Relaxed structures: I41/amd Sn(100) on R-3m As(0001)

2 cells of Sn(100) on 3 of As(0001), with [01-1] along [10-10]; the film is strained by +2.4% and −3.2% in the plane and +1.2% along its normal. The learned potential PET-MAD placed the film on the substrate, for up to three pairs of terminations. DFT then relaxed up to 6 Å on each side of the interface, with the rest of the substrate held and the rest of the film rigid, and the same atoms of each slab alone.

The interface (As24Sn16), relaxed in r2SCAN+rVV10:
40
Lattice="0 6.5218 0 -5.648 -3.2609 0 0 0 38.4" pbc="T T F"
As -5.643 -3.258 7.274
As -3.76 0.003 7.274
As -1.878 3.264 7.274
As -3.761 -2.171 8.568
As -5.644 1.09 8.568
As -1.879 1.09 8.568
As -5.647 -1.087 10.866
As -1.882 -1.087 10.866
As -3.765 2.174 10.866
As -3.765 0 12.146
As 0 0 12.146
As -1.883 3.261 12.146
As -3.765 -2.174 14.437
As -1.883 1.087 14.437
As 0 4.348 14.437
As -1.888 -1.084 15.722
As -3.766 2.174 15.716
As -0.001 2.178 15.723
As -3.764 -0.021 18.006
As -0.01 0.005 18.017
As -1.875 3.262 18.023
As -5.635 1.092 19.322
As -1.89 1.086 19.322
As -3.767 4.335 19.33
Sn -3.907 2.222 22.016
Sn -3.628 -0.82 22.281
Sn -0.726 0.778 22.297
Sn -1.155 3.847 22.288
Sn -3.672 2.388 25.099
Sn -3.982 -1.084 25.217
Sn -1.177 0.57 25.242
Sn -0.777 4.056 25.227
Sn -3.639 -0.861 28.187
Sn -0.815 0.77 28.187
Sn -3.973 2.206 28.186
Sn -1.149 3.837 28.186
Sn -3.913 -1.018 31.148
Sn -1.089 0.612 31.148
Sn -3.694 2.371 31.145
Sn -0.87 4.001 31.145

The strained slab of I41/amd Sn(100) alone (Sn16), relaxed in r2SCAN+rVV10:
16
Lattice="0 6.5218 0 -5.648 -3.2609 0 0 0 22.4" pbc="T T F"
Sn -3.879 -1.016 6.737
Sn -1.055 0.615 6.737
Sn -3.705 2.326 6.738
Sn -0.881 3.956 6.738
Sn -3.823 -1.014 9.702
Sn -0.999 0.617 9.702
Sn -3.762 2.331 9.702
Sn -0.938 3.961 9.702
Sn -3.624 -0.869 12.681
Sn -0.8 0.761 12.681
Sn -3.958 2.198 12.68
Sn -1.134 3.829 12.68
Sn -3.898 -1.026 15.643
Sn -1.074 0.604 15.643
Sn -3.679 2.362 15.64
Sn -0.855 3.993 15.64
